Relaxed structures from a DFT study of C on Ge's site at the 30° Shockley partial in Ge (Fd-3m)

They can include metastable forms and reference structures, such as a clean host or a free molecule. Learned potentials proposed many of the starting structures, and made any amorphous part.

The defect in the dipole's cell (CGe575, charge -2), relaxed in r2SCAN:
576
Lattice="21.4749 -19.7064 0.976 20.3655 19.7064 -0.8394 0 0 16.0607" pbc="T T T"
Ge 12.514 9.425 -0.334
Ge 28.791 10.203 -0.252
Ge 17.226 6.145 -0.154
Ge 26.493 6.967 -0.199
Ge 26.475 9.411 -0.197
Ge 14.852 10.244 -0.205
Ge 14.878 12.717 -0.182
Ge 17.286 3.686 -0.083
Ge 24.292 3.687 -0.059
Ge 24.194 6.138 -0.133
Ge 19.548 6.96 -0.127
Ge 19.527 9.419 -0.141
Ge 21.847 10.235 -0.139
Ge 21.855 12.693 -0.109
Ge 17.22 13.524 -0.116
Ge 24.17 13.511 -0.138
Ge 24.206 15.968 -0.068
Ge 21.978 2.864 -0.037
Ge 17.279 15.986 -0.032
Ge 19.62 16.811 -0.011
Ge 19.755 -0.414 0.091
Ge 15.201 0.402 0.083
Ge 22.055 0.408 0.066
Ge 12.936 -0.436 0.17
Ge 12.971 -2.907 0.298
Ge 26.89 -2.859 0.255
Ge 29.329 -6.942 0.419
Ge 10.749 -6.312 0.466
Ge 31.664 -6.081 0.529
Ge 10.742 -3.904 0.466
Ge 31.665 -3.584 0.457
Ge 8.423 -7.062 0.6
Ge 6.144 -2.904 0.708
Ge 34.022 -2.798 0.901
Ge 6.2 -0.418 0.88
Ge 3.943 0.423 0.977
Ge 41.288 -0.424 1.113
Ge 39.003 0.422 1.175
Ge 4.223 2.883 1.191
Ge 6.592 3.683 1.27
Ge 34.243 -0.331 1.353
Ge 6.645 6.151 1.363
Ge 34.583 6.21 1.547
Ge 34.457 3.783 1.558
Ge 8.994 6.941 1.579
Ge 11.345 10.275 1.645
Ge 29.99 6.913 1.722
Ge 29.969 9.376 1.734
Ge 9.599 -0.656 1.802
Ge 11.436 2.806 1.759
Ge 13.755 3.668 1.846
Ge 13.711 6.135 1.754
Ge 27.668 6.162 1.791
Ge 16.039 6.962 1.837
Ge 16.029 9.427 1.815
Ge 25.316 10.224 1.822
Ge 25.317 12.673 1.848
Ge 18.469 2.862 1.947
Ge 20.783 3.681 1.949
Ge 27.799 3.723 1.878
Ge 20.716 6.137 1.889
Ge 23.029 6.955 1.875
Ge 23.004 9.41 1.864
Ge 18.358 10.241 1.864
Ge 18.375 12.703 1.894
Ge 20.701 13.52 1.91
Ge 30.089 -0.384 2
Ge 25.572 0.419 2.015
Ge 25.49 2.872 1.957
Ge 32.085 3.118 1.99
Ge 20.753 15.979 1.988
Ge 23.075 16.806 1.964
Ge 16.289 -0.423 2.143
Ge 23.268 -0.41 2.061
Ge 18.59 0.407 2.097
Ge 18.752 -16.812 2.188
Ge 21.075 -15.985 2.163
Ge 21.135 -13.526 2.243
Ge 21.075 -3.686 2.207
Ge 16.421 -2.88 2.23
Ge 23.388 -2.864 2.209
Ge 11.749 0.38 2.15
Ge 16.523 -12.686 2.306
Ge 23.461 -12.708 2.259
Ge 16.521 -10.241 2.333
Ge 23.48 -10.246 2.289
Ge 18.833 -9.419 2.291
Ge 25.809 -9.429 2.338
Ge 18.815 -6.965 2.28
Ge 25.802 -6.963 2.316
Ge 21.129 -6.143 2.266
Ge 14.129 -3.72 2.301
Ge 28.088 -3.669 2.306
Ge 14.172 -6.175 2.353
Ge 28.129 -6.136 2.4
Ge 9.583 -3.014 2.439
Ge 30.402 -2.807 2.391
Ge 32.206 0.693 2.374
Ge 30.492 -10.278 2.507
Ge 11.895 -9.475 2.46
Ge 11.882 -7.034 2.486
Ge 32.842 -6.943 2.573
Ge 7.261 -6.231 2.615
Ge 7.281 -3.79 2.66
Ge 35.187 -6.142 2.789
Ge 7.571 0.371 2.803
Ge 35.23 -3.668 2.884
Ge 37.603 -2.886 2.961
Ge 2.826 -0.428 2.979
Ge 0.541 0.416 3.04
Ge 37.883 -0.429 3.175
Ge 35.631 0.427 3.274
Ge 7.795 2.823 3.258
Ge 35.691 2.907 3.447
Ge 10.173 6.077 3.622
Ge 33.374 6.922 3.569
Ge 10.167 3.581 3.694
C 31.105 3.859 3.698
Ge 31.098 5.907 3.687
Ge 12.508 6.939 3.733
Ge 12.514 9.425 3.682
Ge 28.794 10.218 3.735
Ge 29.185 3.041 3.824
Ge 26.513 6.963 3.82
Ge 26.48 9.412 3.816
Ge 14.849 10.25 3.81
Ge 14.871 12.725 3.834
Ge 14.954 2.853 3.897
Ge 17.278 3.679 3.934
Ge 24.272 3.685 3.931
Ge 17.218 6.14 3.861
Ge 24.206 6.14 3.877
Ge 19.541 6.958 3.888
Ge 19.525 9.418 3.872
Ge 21.846 10.236 3.875
Ge 21.861 12.695 3.903
Ge 17.212 13.526 3.906
Ge 24.18 13.513 3.873
Ge 24.226 15.972 3.94
Ge 28.979 0.522 3.983
Ge 21.966 2.861 3.962
Ge 17.265 15.988 3.993
Ge 19.603 16.811 4.011
Ge 19.798 -0.417 4.091
Ge 26.699 -0.345 4.071
Ge 15.075 0.4 4.131
Ge 22.098 0.407 4.064
Ge 22.204 -16.818 4.164
Ge 17.628 -15.971 4.219
Ge 24.546 -15.991 4.185
Ge 17.59 -3.708 4.235
Ge 24.587 -3.663 4.237
Ge 19.894 -2.875 4.203
Ge 12.767 -0.461 4.246
Ge 17.673 -13.516 4.292
Ge 24.615 -13.529 4.269
Ge 19.987 -12.696 4.262
Ge 26.955 -12.717 4.337
Ge 19.997 -10.237 4.292
Ge 22.318 -9.417 4.294
Ge 15.331 -7.005 4.346
Ge 22.305 -6.954 4.281
Ge 17.639 -6.166 4.289
Ge 24.629 -6.131 4.308
Ge 12.973 -2.908 4.319
Ge 26.908 -2.814 4.276
Ge 13.026 -10.331 4.432
Ge 26.985 -10.245 4.358
Ge 15.336 -9.466 4.352
Ge 29.336 -6.943 4.432
Ge 29.323 -9.428 4.486
Ge 10.701 -6.18 4.488
Ge 31.672 -6.083 4.54
Ge 10.685 -3.717 4.497
Ge 31.686 -3.588 4.463
Ge 8.413 -7.039 4.604
Ge 6.187 -2.934 4.712
Ge 6.397 -0.466 4.826
Ge 34.061 -2.819 4.892
Ge 4.095 0.404 4.942
Ge 32.284 0.691 4.906
Ge 41.22 -0.424 5.173
Ge 38.933 0.419 5.246
Ge 4.245 2.874 5.195
Ge 34.429 -0.372 5.255
Ge 32.13 3.116 5.326
Ge 6.606 3.675 5.266
Ge 34.499 3.794 5.425
Ge 6.654 6.146 5.368
Ge 34.597 6.22 5.544
Ge 8.999 6.939 5.59
Ge 29.982 6.915 5.684
Ge 29.966 9.376 5.7
Ge 11.344 10.275 5.661
Ge 11.404 2.79 5.79
Ge 27.799 3.716 5.811
Ge 13.7 6.123 5.774
Ge 27.665 6.157 5.829
Ge 16.026 9.422 5.827
Ge 25.315 10.221 5.835
Ge 30.272 -0.35 5.918
Ge 25.483 2.874 5.914
Ge 13.737 3.651 5.867
Ge 20.718 6.138 5.899
Ge 16.031 6.954 5.852
Ge 23.031 6.954 5.883
Ge 23.003 9.408 5.876
Ge 18.357 10.236 5.878
Ge 18.379 12.698 5.905
Ge 25.31 12.669 5.867
Ge 20.706 13.518 5.921
Ge 18.473 2.864 5.957
Ge 20.785 3.682 5.958
Ge 20.761 15.978 5.995
Ge 23.087 16.807 5.97
Ge 16.326 -0.425 6.106
Ge 23.239 -0.41 6.103
Ge 18.617 0.408 6.077
Ge 25.532 0.423 6.073
Ge 18.734 -16.814 6.213
Ge 21.062 -15.984 6.189
Ge 21.072 -3.687 6.222
Ge 16.426 -2.881 6.235
Ge 23.383 -2.864 6.224
Ge 21.129 -13.525 6.263
Ge 16.533 -12.678 6.315
Ge 23.455 -12.703 6.277
Ge 16.525 -10.234 6.346
Ge 23.481 -10.24 6.304
Ge 18.836 -9.416 6.305
Ge 18.814 -6.963 6.298
Ge 25.811 -6.954 6.33
Ge 21.127 -6.143 6.282
Ge 14.136 -3.724 6.319
Ge 28.113 -3.647 6.317
Ge 11.578 0.357 6.274
Ge 11.894 -9.481 6.44
Ge 25.811 -9.422 6.354
Ge 11.886 -7.042 6.443
Ge 14.177 -6.179 6.358
Ge 28.142 -6.122 6.408
Ge 30.442 -2.786 6.395
Ge 30.492 -10.28 6.521
Ge 32.836 -6.944 6.592
Ge 7.252 -6.237 6.634
Ge 9.549 -3.003 6.588
Ge 7.257 -3.798 6.708
Ge 35.179 -6.144 6.811
Ge 35.22 -3.67 6.911
Ge 2.893 -0.425 6.936
Ge 7.386 0.408 6.928
Ge 37.581 -2.879 6.988
Ge 0.606 0.417 7.009
Ge 37.732 -0.409 7.239
Ge 9.528 -0.65 7.263
Ge 7.756 2.844 7.293
Ge 35.427 0.457 7.362
Ge 35.57 2.922 7.441
Ge 31.147 3.715 7.602
Ge 10.164 6.081 7.642
Ge 33.427 7.01 7.577
Ge 10.147 3.587 7.719
Ge 31.133 6.164 7.698
Ge 12.514 9.424 7.696
Ge 28.791 10.203 7.725
Ge 12.502 6.94 7.75
Ge 26.494 6.963 7.838
Ge 26.477 9.408 7.829
Ge 14.852 10.243 7.823
Ge 14.879 12.715 7.843
Ge 29.078 0.463 7.94
Ge 14.97 2.852 7.907
Ge 28.871 2.909 7.86
Ge 17.285 3.687 7.945
Ge 24.289 3.688 7.925
Ge 17.225 6.147 7.874
Ge 24.193 6.139 7.892
Ge 19.547 6.96 7.901
Ge 19.526 9.419 7.888
Ge 21.847 10.235 7.89
Ge 21.854 12.693 7.921
Ge 17.219 13.523 7.914
Ge 24.17 13.511 7.89
Ge 21.975 2.864 7.967
Ge 17.28 15.985 7.997
Ge 24.205 15.969 7.961
Ge 19.619 16.811 8.019
Ge 19.753 -0.414 8.117
Ge 26.774 -0.404 8.052
Ge 15.201 0.403 8.112
Ge 22.054 0.409 8.089
Ge 22.219 -16.818 8.172
Ge 17.551 -15.983 8.221
Ge 24.559 -15.993 8.19
Ge 24.57 -3.684 8.249
Ge 19.893 -2.869 8.219
Ge 12.936 -0.436 8.198
Ge 17.651 -13.526 8.31
Ge 24.621 -13.531 8.277
Ge 19.971 -12.706 8.279
Ge 26.961 -12.725 8.346
Ge 19.989 -10.247 8.307
Ge 22.31 -9.426 8.309
Ge 22.3 -6.966 8.294
Ge 17.641 -6.149 8.305
Ge 24.623 -6.146 8.321
Ge 17.59 -3.693 8.251
Ge 12.971 -2.907 8.325
Ge 26.892 -2.857 8.286
Ge 13.051 -10.251 8.447
Ge 26.986 -10.251 8.371
Ge 15.36 -9.43 8.367
Ge 15.336 -6.98 8.363
Ge 29.33 -6.944 8.448
Ge 29.322 -9.43 8.5
Ge 10.749 -6.312 8.49
Ge 10.742 -3.904 8.492
Ge 31.672 -3.588 8.489
Ge 8.422 -7.062 8.601
Ge 31.664 -6.084 8.56
Ge 6.143 -2.904 8.737
Ge 34.04 -2.834 8.928
Ge 6.199 -0.418 8.91
Ge 3.942 0.423 9.008
Ge 41.285 -0.423 9.142
Ge 38.998 0.419 9.202
Ge 4.218 2.882 9.223
Ge 6.588 3.683 9.302
Ge 34.259 -0.385 9.384
Ge 6.643 6.15 9.394
Ge 34.544 3.773 9.524
Ge 34.577 6.21 9.568
Ge 8.993 6.939 9.61
Ge 32.244 2.999 9.699
Ge 29.958 7.006 9.705
Ge 29.947 9.441 9.727
Ge 11.344 10.272 9.676
Ge 9.599 -0.658 9.831
Ge 11.438 2.805 9.79
Ge 13.711 6.135 9.784
Ge 27.666 6.158 9.832
Ge 16.029 9.429 9.845
Ge 25.318 10.226 9.848
Ge 13.758 3.668 9.877
Ge 27.713 3.706 9.881
Ge 20.716 6.138 9.917
Ge 16.039 6.962 9.867
Ge 23.028 6.954 9.902
Ge 23.007 9.409 9.891
Ge 18.359 10.241 9.895
Ge 18.375 12.703 9.925
Ge 25.317 12.674 9.875
Ge 20.702 13.519 9.94
Ge 30.089 -0.391 10.034
Ge 25.555 0.413 10.04
Ge 18.474 2.865 9.972
Ge 25.425 2.868 9.953
Ge 20.79 3.682 9.969
Ge 20.752 15.979 10.019
Ge 23.075 16.806 9.995
Ge 23.256 -0.416 10.086
Ge 18.592 0.41 10.125
Ge 18.719 -16.814 10.203
Ge 21.052 -15.988 10.187
Ge 21.07 -3.689 10.235
Ge 23.381 -2.87 10.237
Ge 16.291 -0.419 10.171
Ge 11.75 0.38 10.18
Ge 21.129 -13.529 10.273
Ge 16.518 -12.686 10.336
Ge 23.457 -12.712 10.289
Ge 23.477 -10.25 10.318
Ge 18.834 -9.42 10.319
Ge 18.814 -6.965 10.309
Ge 25.799 -6.969 10.346
Ge 21.127 -6.146 10.295
Ge 14.131 -3.713 10.329
Ge 28.085 -3.677 10.337
Ge 16.424 -2.876 10.258
Ge 16.524 -10.238 10.362
Ge 25.806 -9.434 10.367
Ge 14.175 -6.167 10.382
Ge 28.127 -6.143 10.429
Ge 30.402 -2.816 10.423
Ge 32.236 0.651 10.381
Ge 30.491 -10.28 10.537
Ge 11.897 -9.463 10.486
Ge 11.884 -7.025 10.512
Ge 9.585 -3.016 10.468
Ge 32.842 -6.948 10.603
Ge 7.265 -6.241 10.633
Ge 7.283 -3.797 10.684
Ge 35.191 -6.16 10.821
Ge 7.571 0.369 10.834
Ge 35.241 -3.694 10.915
Ge 37.607 -2.893 10.993
Ge 2.824 -0.428 11.009
Ge 0.537 0.415 11.07
Ge 37.888 -0.435 11.207
Ge 35.631 0.401 11.306
Ge 7.795 2.822 11.288
Ge 35.677 2.884 11.479
Ge 33.426 7.012 11.599
Ge 10.167 3.579 11.725
Ge 31.097 3.872 11.723
Ge 10.173 6.076 11.653
Ge 31.094 6.279 11.72
Ge 12.514 9.424 11.713
Ge 12.508 6.938 11.764
Ge 26.505 6.97 11.849
Ge 26.479 9.419 11.846
Ge 14.85 10.247 11.844
Ge 28.791 10.232 11.766
Ge 14.961 2.854 11.928
Ge 28.867 2.889 11.882
Ge 17.22 6.142 11.892
Ge 24.201 6.14 11.907
Ge 19.543 6.957 11.918
Ge 19.528 9.417 11.903
Ge 21.85 10.234 11.905
Ge 14.872 12.721 11.871
Ge 21.863 12.693 11.934
Ge 17.213 13.524 11.938
Ge 24.183 13.513 11.903
Ge 28.901 0.421 12.014
Ge 21.957 2.863 11.993
Ge 17.287 3.68 11.965
Ge 24.258 3.685 11.961
Ge 17.266 15.986 12.027
Ge 24.228 15.971 11.97
Ge 19.603 16.811 12.044
Ge 19.799 -0.413 12.121
Ge 26.638 -0.415 12.1
Ge 22.097 0.409 12.094
Ge 22.184 -16.818 12.192
Ge 24.533 -15.994 12.215
Ge 19.898 -2.869 12.233
Ge 15.078 0.401 12.162
Ge 17.613 -15.981 12.253
Ge 17.661 -13.524 12.323
Ge 24.611 -13.532 12.299
Ge 19.977 -12.704 12.292
Ge 19.99 -10.245 12.323
Ge 22.31 -9.428 12.324
Ge 22.292 -6.969 12.311
Ge 24.614 -6.154 12.338
Ge 17.652 -6.149 12.319
Ge 17.596 -3.695 12.265
Ge 24.559 -3.696 12.267
Ge 12.974 -2.906 12.349
Ge 26.872 -2.863 12.305
Ge 12.769 -0.46 12.277
Ge 26.952 -12.72 12.367
Ge 26.982 -10.248 12.389
Ge 15.366 -9.423 12.381
Ge 15.347 -6.974 12.376
Ge 13.067 -10.265 12.462
Ge 29.321 -9.432 12.516
Ge 29.334 -6.948 12.462
Ge 10.702 -6.177 12.518
Ge 10.686 -3.714 12.527
Ge 31.686 -3.597 12.495
Ge 8.411 -7.03 12.634
Ge 31.671 -6.09 12.571
Ge 6.192 -2.945 12.743
Ge 34.072 -2.854 12.922
Ge 6.399 -0.474 12.856
Ge 4.096 0.4 12.972
Ge 32.307 0.647 12.955
Ge 41.219 -0.424 13.206
Ge 4.242 2.872 13.221
Ge 34.442 -0.421 13.287
Ge 38.931 0.417 13.28
Ge 6.604 3.674 13.294
Ge 6.653 6.146 13.398
Ge 34.57 3.781 13.514
Ge 34.585 6.216 13.582
Ge 8.999 6.939 13.62
Ge 32.282 2.99 13.673
Ge 11.344 10.274 13.692
Ge 11.407 2.789 13.82
Ge 13.701 6.123 13.805
Ge 29.953 7.011 13.763
Ge 29.946 9.445 13.769
Ge 30.259 -0.366 13.938
Ge 13.74 3.651 13.897
Ge 27.706 3.709 13.884
Ge 20.719 6.138 13.932
Ge 27.66 6.16 13.85
Ge 16.033 6.953 13.884
Ge 23.031 6.953 13.917
Ge 16.028 9.421 13.86
Ge 23.006 9.407 13.909
Ge 18.359 10.235 13.909
Ge 25.316 10.225 13.868
Ge 18.381 12.697 13.937
Ge 25.311 12.671 13.899
Ge 18.481 2.865 13.994
Ge 25.42 2.869 13.978
Ge 20.796 3.683 14
Ge 20.708 13.517 13.951
Ge 20.763 15.977 14.026
Ge 23.088 16.806 14
Ge 16.329 -0.421 14.138
Ge 23.228 -0.417 14.136
Ge 18.621 0.41 14.109
Ge 25.517 0.413 14.106
Ge 21.047 -15.987 14.226
Ge 18.713 -16.816 14.257
Ge 21.124 -13.528 14.293
Ge 16.525 -12.682 14.347
Ge 23.452 -12.706 14.308
Ge 23.477 -10.244 14.336
Ge 18.835 -9.418 14.337
Ge 18.812 -6.964 14.329
Ge 21.124 -6.147 14.314
Ge 21.066 -3.691 14.254
Ge 28.102 -3.66 14.346
Ge 16.429 -2.877 14.267
Ge 23.375 -2.872 14.256
Ge 11.579 0.356 14.305
Ge 16.525 -10.234 14.377
Ge 25.808 -9.428 14.385
Ge 25.806 -6.961 14.361
Ge 14.181 -6.17 14.39
Ge 28.137 -6.131 14.439
Ge 14.138 -3.717 14.351
Ge 30.431 -2.797 14.421
Ge 11.898 -9.467 14.476
Ge 11.889 -7.031 14.477
Ge 30.492 -10.28 14.552
Ge 32.836 -6.945 14.624
Ge 9.551 -3.005 14.62
Ge 7.257 -6.247 14.677
Ge 7.261 -3.805 14.745
Ge 35.178 -6.144 14.85
Ge 35.217 -3.67 14.957
Ge 37.579 -2.879 15.02
Ge 2.895 -0.426 14.966
Ge 0.608 0.416 15.04
Ge 7.387 0.406 14.957
Ge 9.528 -0.651 15.295
Ge 37.733 -0.409 15.275
Ge 7.757 2.843 15.32
Ge 35.429 0.461 15.387
Ge 35.58 2.926 15.542
Ge 33.428 7.01 15.618
Ge 10.148 3.587 15.747
Ge 10.164 6.081 15.672
Ge 31.132 6.166 15.725
Ge 31.148 3.718 15.811
Ge 12.502 6.94 15.781
Ge 14.971 2.852 15.939
Ge 28.867 2.905 15.885
Ge 29.074 0.458 15.965
Ge 26.771 -0.407 16.079
Ge 22.222 -16.818 16.2
Ge 24.561 -15.994 16.218
Ge 17.561 -15.982 16.296
Ge 17.652 -13.525 16.342
Ge 24.622 -13.531 16.306
Ge 19.972 -12.706 16.311
Ge 19.989 -10.246 16.34
Ge 22.31 -9.426 16.342
Ge 22.299 -6.966 16.326
Ge 17.641 -6.149 16.337
Ge 17.589 -3.693 16.284
Ge 24.568 -3.685 16.28
Ge 19.893 -2.869 16.253
Ge 26.962 -12.724 16.376
Ge 26.986 -10.25 16.402
Ge 15.36 -9.43 16.398
Ge 15.335 -6.98 16.395
Ge 24.622 -6.146 16.352
Ge 13.051 -10.252 16.479
Ge 29.322 -9.429 16.531
